Relaxed point defects in ZnGeSb2 (I-42d)

Each is one defect in a periodic cell, named by the atoms that it adds and removes. Nearby atoms may have rearranged, and its site needn't be the most stable one. Unless it was free, the lattice is the bulk crystal's, which may come from another functional.

Bi in place of one Zn atom (BiGe12Sb24Zn11, charge -1), relaxed in r2SCAN:
48
Lattice="3.0594 -9.1782 -6.081 3.0594 9.1782 -6.081 9.1782 -3.0594 6.081" pbc="T T T"
Zn 6.243 -3.054 -9.075
Sb 4.63 -4.527 -7.59
Sb 7.743 -1.502 -7.586
Sb 4.624 1.561 -7.585
Zn 3.06 -3.061 -6.085
Ge 6.141 -0.015 -6.074
Zn 3.07 3.076 -6.092
Ge 6.039 -6.166 -6.037
Zn 9.138 -3.065 -6.015
Zn 9.029 3.16 -5.974
Ge 12.181 0.114 -5.941
Sb 4.575 -7.952 -4.688
Sb 4.577 -1.54 -4.552
Sb 4.576 4.566 -4.552
Sb 13.718 -4.694 -4.495
Sb 7.631 -4.638 -4.519
Sb 10.674 -1.547 -4.49
Sb 7.655 1.508 -4.485
Zn 3.226 -6.341 -3.113
Zn 3.129 0.03 -3.051
Ge 6.27 -9.082 -2.975
Zn 9.138 -6.146 -2.966
Ge 6.097 -3.096 -3.007
Ge 12.256 -3.066 -3.003
Zn 9.16 -0.036 -2.977
Ge 6.093 3.039 -2.995
Zn 9.496 5.84 -2.769
Sb 9.968 -9.944 -2.177
Sb 1.657 -1.627 -1.62
Sb 4.518 -4.638 -1.516
Sb 10.7 -4.612 -1.503
Sb 7.605 -1.515 -1.472
Sb 10.712 1.523 -1.52
Sb 7.603 4.623 -1.479
Sb 4.578 1.499 -1.444
Sb 7.585 -7.464 -1.301
Ge 9.182 -3.057 0.013
Ge 9.117 3.034 -0.019
Ge 3.103 -3.043 0.055
Zn 6.06 -0.065 0.094
Sb 7.721 -4.674 1.521
Sb 10.764 -1.532 1.534
Sb 7.597 1.553 1.511
Sb 10.906 -7.765 1.554
Sb 4.733 -1.656 1.713
Ge 9.296 -6.252 2.972
Ge 9.24 0.089 2.975
Bi 8.485 -3.094 5.335

Bi in place of one Zn atom (BiGe12Sb24Zn11, atomic moments summing to 0.5 μB), loosely relaxed in r2SCAN:
48
Lattice="3.0594 -9.1782 -6.081 3.0594 9.1782 -6.081 9.1782 -3.0594 6.081" pbc="T T T"
Zn 6.212 2.924 -9.159
Zn 6.242 -3.082 -9.078
Sb 4.63 -4.544 -7.579
Sb 7.705 -1.521 -7.574
Sb 4.61 1.551 -7.591
Ge 6.093 -6.152 -6.052
Zn 3.064 -3.062 -6.081
Ge 6.126 -0.008 -6.072
Zn 3.067 3.06 -6.093
Zn 9.146 -3.066 -6.028
Ge 12.131 0.095 -5.978
Zn 9.022 3.142 -5.999
Ge 6.137 6.128 -6.021
Sb 4.6 -7.821 -4.599
Sb 4.573 4.547 -4.554
Sb 13.724 -4.708 -4.482
Sb 7.658 -4.628 -4.517
Sb 4.581 -1.552 -4.548
Sb 10.658 -1.557 -4.494
Sb 7.662 1.498 -4.498
Zn 3.136 0.023 -3.051
Ge 6.239 -9.16 -2.985
Zn 9.157 -6.15 -2.982
Ge 6.112 -3.091 -3.009
Ge 12.242 -3.069 -3.009
Zn 9.157 -0.043 -2.982
Ge 6.121 3.041 -3.006
Zn 9.483 5.867 -2.786
Sb 9.969 -9.969 -2.207
Sb 1.634 -1.615 -1.612
Sb 4.514 -4.613 -1.513
Sb 10.702 -4.625 -1.499
Sb 7.612 -1.517 -1.468
Sb 4.602 1.491 -1.456
Sb 10.71 1.499 -1.519
Sb 7.625 4.626 -1.478
Sb 7.552 -7.485 -1.379
Ge 9.186 -3.065 0.011
Ge 9.134 3.029 -0.027
Zn 6.075 -0.059 0.091
Sb 10.842 -7.744 1.52
Sb 7.7 -4.674 1.522
Sb 10.777 -1.554 1.526
Sb 7.626 1.538 1.522
Sb 4.719 -1.658 1.676
Ge 9.257 -6.241 2.983
Ge 9.268 0.056 2.977
Bi 8.627 -2.975 5.513

Bi in place of one Zn atom (BiGe12Sb24Zn11, charge +2, atomic moments summing to 0.5 μB), relaxed in HSE06:
48
Lattice="3.0594 -9.1782 -6.081 3.0594 9.1782 -6.081 9.1782 -3.0594 6.081" pbc="T T T"
Zn 6.212 -3.121 -9.062
Ge 9.235 -0.044 -9.078
Zn 6.033 3.115 -9.062
Sb 4.586 -4.574 -7.573
Sb 7.656 -1.525 -7.577
Sb 4.58 1.524 -7.577
Ge 6.179 -6.077 -6.118
Zn 9.175 -3.051 -6.071
Zn 3.063 -3.026 -6.087
Ge 6.123 0.003 -6.082
Ge 12.194 0.038 -6.057
Zn 9.164 3.042 -6.079
Ge 6.158 6.054 -6.06
Sb 4.592 -1.524 -4.566
Sb 10.682 -1.519 -4.556
Sb 7.654 1.525 -4.56
Sb 4.582 4.56 -4.565
Sb 7.66 -4.564 -4.539
Sb 4.745 -7.477 -4.382
Sb 13.583 -4.796 -4.361
Zn 3.128 0.097 -3.115
Ge 12.198 3.008 -3.094
Ge 6.13 3.052 -3.056
Zn 9.111 6.03 -3.125
Zn 9.178 -6.098 -3.043
Ge 6.115 -3.045 -3.044
Ge 12.18 -3.02 -2.999
Zn 9.161 0.004 -3.044
Sb 10.518 -10.549 -1.716
Sb 1.729 -1.689 -1.707
Sb 7.652 -7.617 -1.514
Sb 4.614 -4.607 -1.525
Sb 10.685 -4.592 -1.502
Sb 7.642 -1.521 -1.523
Sb 4.619 1.527 -1.515
Sb 10.704 1.502 -1.521
Sb 7.613 4.606 -1.52
Ge 9.117 3.016 -0.064
Ge 9.157 -3.055 -0.016
Zn 6.129 -0.009 -0.012
Zn 12.229 -0.006 -0.003
Bi 12.225 6.1 -0.001
Sb 10.723 -7.644 1.488
Sb 7.644 -4.601 1.494
Sb 4.595 -1.527 1.491
Sb 10.69 -1.527 1.5
Sb 7.609 1.536 1.522
Ge 9.219 0.056 2.987

Bi in place of one Zn atom (BiGe12Sb24Zn11, charge +1), loosely relaxed in HSE06:
48
Lattice="3.0594 -9.1782 -6.081 3.0594 9.1782 -6.081 9.1782 -3.0594 6.081" pbc="T T T"
Zn 6.069 3.094 -9.083
Zn 6.217 -3.114 -9.044
Sb 4.59 -4.566 -7.57
Sb 7.691 -1.514 -7.587
Sb 4.577 1.541 -7.578
Ge 6.146 -6.1 -6.101
Zn 3.062 -3.024 -6.082
Ge 6.131 -0.002 -6.102
Zn 9.166 3.046 -6.061
Ge 6.151 6.046 -6.089
Zn 9.172 -3.043 -6.049
Sb 4.597 -1.508 -4.568
Sb 10.699 -1.497 -4.557
Sb 7.646 1.52 -4.553
Sb 4.583 4.569 -4.558
Sb 7.649 -4.575 -4.544
Sb 4.71 -7.541 -4.422
Sb 13.559 -4.809 -4.31
Zn 3.149 0.122 -3.136
Zn 9.109 6.058 -3.112
Ge 6.193 -9.217 -3.026
Zn 9.175 -6.097 -3.036
Ge 6.111 -3.053 -3.043
Ge 12.171 -3.023 -2.985
Zn 9.177 0.012 -3.032
Ge 6.133 3.06 -3.042
Sb 10.515 -10.519 -1.733
Sb 1.798 -1.703 -1.748
Sb 7.626 -7.6 -1.513
Sb 4.626 -4.63 -1.518
Sb 10.677 -4.581 -1.484
Sb 7.634 -1.518 -1.523
Sb 4.619 1.536 -1.504
Sb 10.718 1.524 -1.508
Sb 7.615 4.627 -1.507
Bi 12.201 6.042 -0.059
Ge 9.14 -9.132 -0.018
Ge 9.128 -3.066 -0.003
Zn 6.121 -0.017 -0.012
Zn 12.222 -0.008 0.013
Ge 9.113 3.03 -0.037
Sb 10.723 -7.669 1.475
Sb 7.643 -4.609 1.538
Sb 4.594 -1.553 1.465
Sb 10.661 -1.526 1.506
Sb 7.595 1.536 1.511
Ge 9.188 -6.172 2.995
Ge 9.203 0.079 2.987

Bi in place of one Zn atom (BiGe12Sb24Zn11, atomic moments summing to 0.5 μB), loosely relaxed in HSE06:
48
Lattice="3.0594 -9.1782 -6.081 3.0594 9.1782 -6.081 9.1782 -3.0594 6.081" pbc="T T T"
Zn 6.215 2.926 -9.153
Zn 6.228 -3.087 -9.073
Sb 4.619 -4.574 -7.572
Sb 7.704 -1.504 -7.581
Sb 4.612 1.528 -7.584
Zn 3.064 -3.059 -6.078
Ge 6.127 -0.018 -6.068
Zn 3.068 3.055 -6.083
Ge 6.091 -6.155 -6.049
Zn 9.154 -3.064 -6.04
Ge 12.144 0.097 -5.986
Zn 9.043 3.138 -6.012
Ge 6.15 6.128 -6.015
Sb 4.61 -7.821 -4.609
Sb 13.696 -4.707 -4.487
Sb 7.638 -4.625 -4.525
Sb 4.597 -1.548 -4.537
Sb 10.679 -1.544 -4.503
Sb 7.643 1.506 -4.509
Sb 4.596 4.555 -4.549
Ge 6.23 -9.157 -2.995
Zn 9.151 -6.15 -2.986
Ge 6.116 -3.09 -3.011
Ge 12.239 -3.06 -3.01
Zn 3.129 0.024 -3.033
Zn 9.164 -0.026 -2.988
Ge 6.118 3.036 -3.009
Zn 9.457 5.865 -2.821
Sb 9.976 -9.983 -2.196
Sb 1.627 -1.632 -1.586
Sb 4.524 -4.59 -1.517
Sb 10.702 -4.605 -1.506
Sb 7.62 -1.536 -1.478
Sb 10.72 1.522 -1.514
Sb 7.625 4.601 -1.487
Sb 7.554 -7.52 -1.389
Sb 4.606 1.515 -1.45
Ge 9.188 -3.064 0.004
Ge 9.131 3.022 -0.028
Zn 6.089 -0.056 0.084
Sb 10.819 -7.735 1.532
Sb 7.728 -4.671 1.516
Sb 10.745 -1.556 1.535
Sb 7.646 1.536 1.532
Sb 4.697 -1.642 1.67
Ge 9.253 -6.23 2.994
Ge 9.252 0.049 2.99
Bi 8.635 -2.985 5.534

Bi in place of one Zn atom (BiGe12Sb24Zn11, charge -1), relaxed in HSE06:
48
Lattice="3.0594 -9.1782 -6.081 3.0594 9.1782 -6.081 9.1782 -3.0594 6.081" pbc="T T T"
Zn 6.236 -3.057 -9.078
Sb 4.632 -4.56 -7.579
Sb 7.738 -1.481 -7.592
Sb 4.624 1.539 -7.585
Zn 3.064 -3.06 -6.081
Ge 6.138 -0.019 -6.073
Zn 3.066 3.066 -6.086
Ge 6.046 -6.172 -6.023
Zn 9.15 -3.059 -6.033
Ge 12.192 0.112 -5.961
Zn 9.038 3.155 -5.991
Sb 4.594 -7.943 -4.672
Sb 4.597 4.572 -4.557
Sb 13.692 -4.693 -4.503
Sb 7.619 -4.629 -4.531
Sb 4.597 -1.537 -4.541
Sb 10.698 -1.534 -4.503
Sb 7.631 1.514 -4.496
Zn 3.221 -6.32 -3.103
Ge 6.268 -9.087 -2.979
Zn 9.131 -6.141 -2.967
Ge 6.107 -3.092 -3.009
Ge 12.252 -3.059 -3.008
Zn 3.116 0.024 -3.036
Zn 9.173 -0.018 -2.985
Ge 6.085 3.036 -2.999
Zn 9.504 5.808 -2.772
Sb 9.972 -9.962 -2.183
Sb 1.645 -1.637 -1.586
Sb 4.521 -4.602 -1.517
Sb 10.702 -4.593 -1.507
Sb 7.613 -1.528 -1.481
Sb 10.722 1.55 -1.515
Sb 7.6 4.595 -1.489
Sb 4.578 1.52 -1.441
Sb 7.582 -7.499 -1.314
Bi 11.536 6.059 -0.735
Ge 9.185 -3.055 0.003
Ge 9.113 3.029 -0.018
Ge 3.114 -3.033 0.068
Zn 6.061 -0.067 0.094
Sb 7.75 -4.678 1.505
Sb 10.731 -1.535 1.543
Sb 7.613 1.548 1.519
Sb 10.872 -7.754 1.559
Sb 4.714 -1.649 1.721
Ge 9.293 -6.234 2.986
Ge 9.23 0.088 2.988

Bi in place of one Zn atom (BiGe12Sb24Zn11, charge +3), loosely relaxed in HSE06:
48
Lattice="3.0594 -9.1782 -6.081 3.0594 9.1782 -6.081 9.1782 -3.0594 6.081" pbc="T T T"
Bi 6.132 -0.005 -12.128
Zn 6.209 -3.113 -9.071
Ge 9.223 -0.052 -9.069
Zn 6.017 3.124 -9.057
Sb 4.566 -4.566 -7.582
Sb 7.64 -1.532 -7.564
Sb 4.581 1.526 -7.572
Ge 6.18 -6.079 -6.166
Zn 9.166 -3.062 -6.066
Zn 3.059 -3.028 -6.08
Ge 6.105 -0.003 -6.074
Zn 9.167 3.042 -6.08
Zn 3.06 3.062 -6.084
Ge 12.189 0.018 -6.036
Ge 6.171 6.062 -6.049
Sb 4.576 -1.531 -4.55
Sb 7.653 1.517 -4.574
Sb 4.587 4.568 -4.564
Sb 7.634 -4.59 -4.541
Sb 10.665 -1.526 -4.544
Sb 4.739 -7.461 -4.392
Sb 13.597 -4.782 -4.404
Zn 3.113 0.107 -3.108
Ge 6.138 3.048 -3.07
Ge 12.172 3.018 -3.098
Zn 9.125 6.013 -3.115
Zn 9.176 -6.095 -3.043
Ge 6.123 -3.038 -3.049
Ge 12.189 -3.014 -3.003
Zn 9.149 0.007 -3.043
Sb 10.568 -10.608 -1.669
Sb 1.682 -1.648 -1.675
Sb 7.664 -7.627 -1.516
Sb 4.619 -4.592 -1.536
Sb 10.698 -4.607 -1.511
Sb 7.634 -1.512 -1.52
Sb 4.635 1.519 -1.527
Sb 10.712 1.49 -1.528
Sb 7.599 4.607 -1.519
Ge 9.117 3.005 -0.095
Ge 9.17 -3.05 -0.045
Zn 6.141 0.007 -0.003
Sb 10.715 -7.633 1.495
Sb 7.652 -4.586 1.47
Sb 4.609 -1.513 1.512
Sb 10.697 -1.536 1.481
Sb 7.626 1.547 1.545
Ge 9.239 0.031 2.985

Rh in place of one Zn atom (Ge12RhSb24Zn11, charge +1), relaxed in r2SCAN:
48
Lattice="3.0594 -9.1782 -6.081 3.0594 9.1782 -6.081 9.1782 -3.0594 6.081" pbc="T T T"
Rh 6.112 -0.03 -12.062
Zn 6.126 -3.022 -9.183
Sb 4.575 -4.501 -7.644
Sb 7.62 -1.534 -7.644
Sb 4.598 1.542 -7.633
Ge 6.2 -6 -6.137
Zn 9.194 -3.005 -6.122
Ge 6.104 0 -6.08
Ge 12.22 0.017 -6.031
Ge 6.131 6.091 -6.035
Sb 4.584 -7.606 -4.778
Sb 13.742 -4.627 -4.735
Sb 7.729 -4.523 -4.574
Sb 10.67 -1.527 -4.555
Sb 7.688 1.521 -4.582
Sb 4.551 4.559 -4.562
Sb 4.549 -1.528 -4.533
Ge 6.089 -9.152 -3.084
Zn 3.046 -6.152 -3.106
Zn 9.191 -6.097 -3.061
Ge 12.247 -3.071 -3.079
Ge 6.136 3.039 -3.051
Ge 6.13 -3.056 -3.038
Zn 3.054 0.032 -3.031
Zn 9.156 -0.001 -3.032
Ge 12.251 3.113 -2.959
Zn 9.202 6.071 -3
Sb 7.665 -7.617 -1.563
Sb 4.585 -4.647 -1.574
Sb 10.706 -4.605 -1.53
Sb 7.642 -1.501 -1.502
Sb 4.595 1.521 -1.519
Sb 10.697 1.488 -1.532
Sb 7.636 4.586 -1.51
Sb 10.737 -10.856 -1.388
Sb 1.525 -1.394 -1.401
Zn 6.131 -6.12 -0.006
Zn 12.23 -6.095 0.003
Ge 9.182 -3.049 0.007
Zn 6.073 -0.035 0.01
Zn 12.237 -0.006 -0.022
Ge 9.082 2.938 0
Sb 10.734 -7.615 1.533
Sb 7.641 -4.6 1.518
Sb 10.732 -1.509 1.532
Sb 4.617 -1.55 1.568
Sb 7.553 1.449 1.563
Ge 9.16 -0.056 3.116

Rh in place of one Zn atom (Ge12RhSb24Zn11, charge +3), relaxed in r2SCAN:
48
Lattice="3.0594 -9.1782 -6.081 3.0594 9.1782 -6.081 9.1782 -3.0594 6.081" pbc="T T T"
Zn 6.198 -3.05 -9.12
Ge 9.137 -0.034 -9.125
Zn 6.042 3.039 -9.123
Sb 4.573 -4.525 -7.657
Sb 7.632 -1.546 -7.565
Sb 4.582 1.549 -7.571
Ge 6.085 -6.115 -6.143
Zn 9.168 -3.086 -6.061
Zn 9.173 3.048 -6.081
Ge 6.09 -0.002 -6.034
Ge 12.142 0.05 -6.002
Ge 6.19 6.059 -6.005
Sb 4.436 -7.716 -4.678
Sb 7.644 -4.612 -4.56
Sb 13.917 -4.516 -4.641
Sb 7.679 1.533 -4.568
Sb 4.526 -1.561 -4.542
Sb 10.653 -1.559 -4.533
Sb 4.574 4.556 -4.549
Zn 9.19 -6.125 -3.064
Ge 6.119 -3.061 -3.032
Ge 12.268 -3.045 -3.035
Zn 3.056 0.023 -3.043
Zn 9.135 -0.003 -3.042
Ge 6.144 3.043 -3.019
Ge 12.233 3.084 -2.992
Sb 7.635 -7.601 -1.579
Sb 4.592 -4.65 -1.573
Sb 10.705 -4.618 -1.55
Sb 7.648 -1.503 -1.509
Sb 4.582 1.503 -1.532
Sb 10.716 1.47 -1.547
Sb 7.654 4.632 -1.523
Sb 10.682 -10.683 -1.44
Sb 1.58 -1.512 -1.428
Ge 9.23 3.069 -0.05
Zn 12.224 -6.124 -0.021
Ge 9.18 -3.059 -0.009
Zn 6.134 0.031 -0.017
Zn 12.224 0.003 0.021
Sb 10.721 -7.616 1.512
Sb 7.631 -4.596 1.51
Sb 4.651 -1.49 1.53
Sb 10.727 -1.54 1.521
Sb 7.648 1.569 1.487
Ge 9.18 -0.002 3.03
Zn 6.145 -3.076 3.051
Rh 9.157 -3.06 5.952

Rh in place of one Zn atom (Ge12RhSb24Zn11, charge -1), relaxed in r2SCAN:
48
Lattice="3.0594 -9.1782 -6.081 3.0594 9.1782 -6.081 9.1782 -3.0594 6.081" pbc="T T T"
Zn 6.103 -3.044 -9.143
Sb 4.578 -4.577 -7.631
Sb 7.648 -1.553 -7.62
Sb 4.599 1.558 -7.603
Ge 6.113 -6.126 -6.064
Zn 9.188 -3.039 -6.077
Ge 12.307 -0.085 -6.075
Ge 6.124 -0.006 -6.09
Rh 3.084 9.142 -6.07
Sb 4.481 -7.7 -4.622
Sb 7.695 -4.587 -4.573
Sb 13.824 -4.491 -4.627
Sb 4.574 -1.556 -4.576
Sb 7.682 1.528 -4.567
Sb 4.561 4.621 -4.585
Sb 10.702 -1.543 -4.537
Zn 3.073 -6.121 -3.053
Zn 3.103 0.031 -3.114
Ge 6.116 3.066 -3.064
Zn 9.115 6.079 -3.062
Ge 6.113 -9.133 -3.026
Zn 9.179 -6.113 -3.023
Ge 6.135 -3.075 -3.046
Ge 12.237 -3.095 -3
Zn 9.192 0.012 -3.029
Sb 1.491 -1.315 -1.571
Sb 10.753 -10.964 -1.505
Sb 7.7 -7.66 -1.486
Sb 4.571 -4.613 -1.529
Sb 10.686 -4.617 -1.476
Sb 7.646 -1.498 -1.515
Sb 4.58 1.525 -1.539
Sb 10.696 1.555 -1.518
Sb 7.622 4.596 -1.507
Zn 12.234 -6.161 -0.002
Zn 6.126 -6.122 -0.012
Ge 9.156 -3.058 0.019
Ge 3.024 -2.983 -0.031
Zn 6.1 0.01 -0.007
Zn 12.243 0.036 -0.033
Ge 9.155 3.065 0.055
Sb 10.731 -7.662 1.543
Sb 7.592 -4.603 1.52
Sb 4.59 -1.494 1.532
Sb 10.734 -1.491 1.494
Sb 7.587 1.51 1.544
Ge 9.199 -6.075 3.042
Ge 9.136 -0.074 3.072

Rh in place of one Zn atom (Ge12RhSb24Zn11, atomic moments summing to 0.6 μB), relaxed in r2SCAN:
48
Lattice="3.0594 -9.1782 -6.081 3.0594 9.1782 -6.081 9.1782 -3.0594 6.081" pbc="T T T"
Rh 6.117 -0.032 -12.104
Zn 6.109 -3.019 -9.187
Sb 4.576 -4.525 -7.651
Sb 7.625 -1.541 -7.642
Sb 4.596 1.553 -7.635
Ge 6.158 -6.047 -6.11
Zn 9.187 -3.015 -6.106
Ge 6.106 -0.001 -6.097
Ge 12.258 -0.026 -6.058
Sb 4.539 -7.637 -4.712
Sb 13.748 -4.557 -4.694
Sb 7.713 -4.545 -4.576
Sb 4.558 -1.539 -4.564
Sb 10.677 -1.525 -4.554
Sb 7.677 1.525 -4.582
Sb 4.547 4.591 -4.587
Ge 6.091 -9.14 -3.063
Zn 3.062 -6.131 -3.092
Zn 3.076 0.036 -3.086
Ge 6.118 3.055 -3.068
Zn 9.177 -6.103 -3.04
Ge 6.126 -3.062 -3.048
Ge 12.226 -3.078 -3.046
Zn 9.162 0.005 -3.035
Zn 9.161 6.078 -3.031
Sb 4.575 -4.63 -1.556
Sb 7.67 -7.636 -1.529
Sb 10.686 -4.606 -1.503
Sb 7.633 -1.497 -1.51
Sb 1.501 -1.351 -1.496
Sb 4.577 1.53 -1.536
Sb 10.69 1.521 -1.535
Sb 7.62 4.597 -1.518
Sb 10.738 -10.895 -1.447
Zn 6.123 -6.117 -0.01
Zn 12.23 -6.124 -0.007
Ge 3.044 -3.035 0
Ge 9.161 -3.049 0.01
Zn 6.068 -0.016 -0.004
Zn 12.237 0.01 -0.044
Ge 9.101 2.992 0.013
Sb 10.728 -7.634 1.53
Sb 7.612 -4.6 1.516
Sb 10.725 -1.491 1.506
Sb 7.554 1.479 1.547
Sb 4.594 -1.524 1.55
Ge 9.194 -6.071 3.073
Ge 9.142 -0.056 3.09

Rh in place of one Zn atom (Ge12RhSb24Zn11, charge +2, atomic moments summing to 0.6 μB), relaxed in r2SCAN:
48
Lattice="3.0594 -9.1782 -6.081 3.0594 9.1782 -6.081 9.1782 -3.0594 6.081" pbc="T T T"
Zn 6.155 -3.033 -9.151
Ge 9.141 -0.004 -9.141
Zn 6.067 3.033 -9.14
Sb 4.574 -4.512 -7.649
Sb 7.625 -1.543 -7.602
Sb 4.588 1.544 -7.591
Ge 6.128 -6.067 -6.133
Zn 9.18 -3.048 -6.091
Ge 6.099 -0.002 -6.053
Ge 12.175 0.041 -6.014
Ge 6.169 6.07 -6.015
Sb 4.495 -7.67 -4.716
Sb 13.836 -4.553 -4.684
Sb 7.678 -4.572 -4.573
Sb 7.686 1.528 -4.571
Sb 4.562 4.561 -4.55
Sb 4.541 -1.551 -4.54
Sb 10.659 -1.543 -4.544
Zn 9.19 -6.107 -3.069
Ge 12.255 -3.052 -3.053
Ge 6.126 -3.061 -3.034
Zn 3.063 0.028 -3.047
Zn 9.149 -0.002 -3.032
Ge 6.137 3.04 -3.029
Ge 12.24 3.093 -2.981
Zn 9.195 6.087 -3.021
Sb 7.651 -7.604 -1.574
Sb 4.592 -4.652 -1.57
Sb 10.703 -4.611 -1.542
Sb 7.647 -1.506 -1.507
Sb 4.585 1.509 -1.521
Sb 10.709 1.478 -1.537
Sb 7.648 4.608 -1.514
Sb 10.689 -10.756 -1.43
Sb 1.571 -1.476 -1.432
Zn 6.125 -6.126 0
Zn 12.224 -6.107 -0.011
Ge 9.181 -3.055 0
Zn 6.115 0.002 -0.004
Zn 12.228 0.001 0.007
Ge 9.169 3.012 -0.017
Sb 10.732 -7.619 1.523
Sb 7.635 -4.597 1.515
Sb 4.637 -1.512 1.547
Sb 10.728 -1.526 1.527
Sb 7.608 1.512 1.524
Ge 9.174 -0.027 3.072
Rh 9.167 -3.076 6.02

Rh in place of one Zn atom (Ge12RhSb24Zn11, charge +2, atomic moments summing to 0.7 μB), relaxed in HSE06:
48
Lattice="3.0594 -9.1782 -6.081 3.0594 9.1782 -6.081 9.1782 -3.0594 6.081" pbc="T T T"
Zn 6.156 -3.026 -9.163
Zn 6.07 3.032 -9.157
Ge 9.136 -0.007 -9.142
Sb 4.57 -4.522 -7.647
Sb 7.628 -1.529 -7.602
Sb 4.591 1.533 -7.598
Ge 6.122 -6.067 -6.147
Zn 9.178 -3.055 -6.086
Ge 6.09 -0.013 -6.064
Zn 3.056 3.064 -6.074
Zn 9.178 3.054 -6.074
Ge 12.178 0.038 -6.011
Ge 6.164 6.073 -6.013
Sb 4.524 -7.685 -4.742
Sb 13.811 -4.54 -4.713
Sb 7.645 -4.584 -4.574
Sb 7.652 1.517 -4.577
Sb 4.562 -1.546 -4.525
Sb 10.682 -1.541 -4.541
Sb 4.592 4.563 -4.542
Zn 9.188 -6.108 -3.068
Ge 12.261 -3.052 -3.053
Ge 6.129 -3.062 -3.033
Zn 3.054 0.037 -3.04
Zn 9.144 -0.001 -3.033
Ge 6.137 3.031 -3.024
Ge 12.237 3.103 -2.973
Zn 9.205 6.082 -3.011
Sb 7.646 -7.629 -1.572
Sb 4.589 -4.625 -1.572
Sb 10.713 -4.597 -1.547
Sb 7.639 -1.524 -1.503
Sb 4.587 1.523 -1.513
Sb 10.714 1.497 -1.538
Sb 7.644 4.588 -1.513
Sb 10.707 -10.737 -1.415
Sb 1.562 -1.486 -1.416
Zn 12.225 -6.101 -0.003
Ge 9.186 -3.058 -0.018
Zn 6.118 0.004 0.007
Ge 9.169 3.009 -0.027
Sb 10.703 -7.615 1.528
Sb 7.666 -4.589 1.511
Sb 10.701 -1.53 1.519
Sb 7.64 1.512 1.537
Sb 4.614 -1.518 1.552
Ge 9.187 -0.03 3.08
Rh 9.169 -3.072 6.019

Rh in place of one Zn atom (Ge12RhSb24Zn11, charge +1, atomic moments summing to 1.3 μB), relaxed in HSE06:
48
Lattice="3.0594 -9.1782 -6.081 3.0594 9.1782 -6.081 9.1782 -3.0594 6.081" pbc="T T T"
Zn 6.137 -3.044 -9.135
Ge 9.154 -0.001 -9.107
Zn 6.095 3.043 -9.133
Sb 4.572 -4.563 -7.624
Sb 7.644 -1.544 -7.591
Sb 4.593 1.54 -7.585
Ge 6.096 -6.127 -6.111
Zn 9.172 -3.072 -6.054
Ge 6.104 -0.015 -6.074
Zn 3.061 3.085 -6.083
Zn 9.174 3.053 -6.081
Ge 6.116 6.139 -6.061
Ge 12.242 -0.031 -6.04
Sb 4.512 -7.712 -4.651
Sb 7.631 -4.615 -4.564
Sb 13.825 -4.51 -4.638
Sb 7.648 1.52 -4.569
Sb 4.593 4.596 -4.554
Sb 4.575 -1.549 -4.547
Sb 10.705 -1.547 -4.531
Zn 3.072 0.036 -3.079
Zn 9.161 6.085 -3.052
Zn 9.186 -6.121 -3.045
Ge 6.126 -3.068 -3.038
Ge 12.255 -3.066 -3.016
Zn 9.165 0.007 -3.033
Ge 6.131 3.05 -3.033
Sb 10.732 -10.79 -1.509
Sb 7.67 -7.657 -1.529
Sb 4.575 -4.602 -1.547
Sb 10.706 -4.601 -1.519
Sb 7.638 -1.518 -1.514
Sb 1.514 -1.435 -1.512
Sb 4.586 1.524 -1.526
Sb 10.715 1.532 -1.532
Sb 7.635 4.603 -1.51
Zn 12.226 -6.129 0.001
Ge 9.173 -3.057 -0.021
Zn 6.123 0.019 0.003
Ge 9.192 3.064 -0.008
Sb 10.705 -7.644 1.534
Sb 7.645 -4.588 1.5
Sb 4.59 -1.497 1.53
Sb 10.702 -1.521 1.496
Sb 7.653 1.539 1.526
Ge 9.183 -0.024 3.048
Ge 9.176 -6.085 3.055
Rh 9.17 -3.067 6.033

Rh in place of one Zn atom (Ge12RhSb24Zn11, atomic moments summing to 0.6 μB), relaxed in HSE06:
48
Lattice="3.0594 -9.1782 -6.081 3.0594 9.1782 -6.081 9.1782 -3.0594 6.081" pbc="T T T"
Rh 6.12 -0.032 -12.052
Zn 6.096 -3.004 -9.209
Sb 4.573 -4.54 -7.651
Sb 7.625 -1.521 -7.648
Sb 4.592 1.529 -7.639
Ge 6.173 -6.032 -6.13
Zn 9.185 -3.018 -6.108
Ge 6.103 -0.004 -6.104
Ge 12.271 -0.039 -6.048
Sb 4.591 -7.615 -4.729
Sb 13.686 -4.551 -4.72
Sb 7.691 -4.546 -4.57
Sb 4.578 -1.532 -4.558
Sb 10.694 -1.523 -4.55
Sb 7.648 1.532 -4.593
Sb 4.566 4.602 -4.589
Ge 6.094 -9.143 -3.075
Zn 3.06 -6.143 -3.107
Ge 6.121 -3.061 -3.051
Zn 3.062 0.028 -3.071
Ge 6.115 3.059 -3.076
Zn 9.175 -6.109 -3.038
Ge 12.216 -3.082 -3.049
Zn 9.159 0.015 -3.046
Zn 9.179 6.076 -3.023
Sb 4.562 -4.597 -1.558
Sb 7.677 -7.676 -1.528
Sb 10.683 -4.589 -1.5
Sb 7.634 -1.519 -1.518
Sb 1.466 -1.359 -1.476
Sb 4.584 1.549 -1.538
Sb 10.693 1.542 -1.537
Sb 7.619 4.573 -1.518
Sb 10.77 -10.895 -1.407
Zn 6.12 -6.115 -0.022
Zn 12.228 -6.12 -0.001
Ge 3.037 -3.017 -0.002
Ge 9.16 -3.047 0.003
Zn 6.086 -0.012 -0.002
Zn 12.238 0.012 -0.043
Ge 9.089 2.972 0.003
Sb 10.703 -7.628 1.54
Sb 7.637 -4.598 1.51
Sb 10.708 -1.502 1.504
Sb 4.583 -1.524 1.551
Sb 7.587 1.462 1.571
Ge 9.19 -6.064 3.071
Ge 9.164 -0.075 3.102
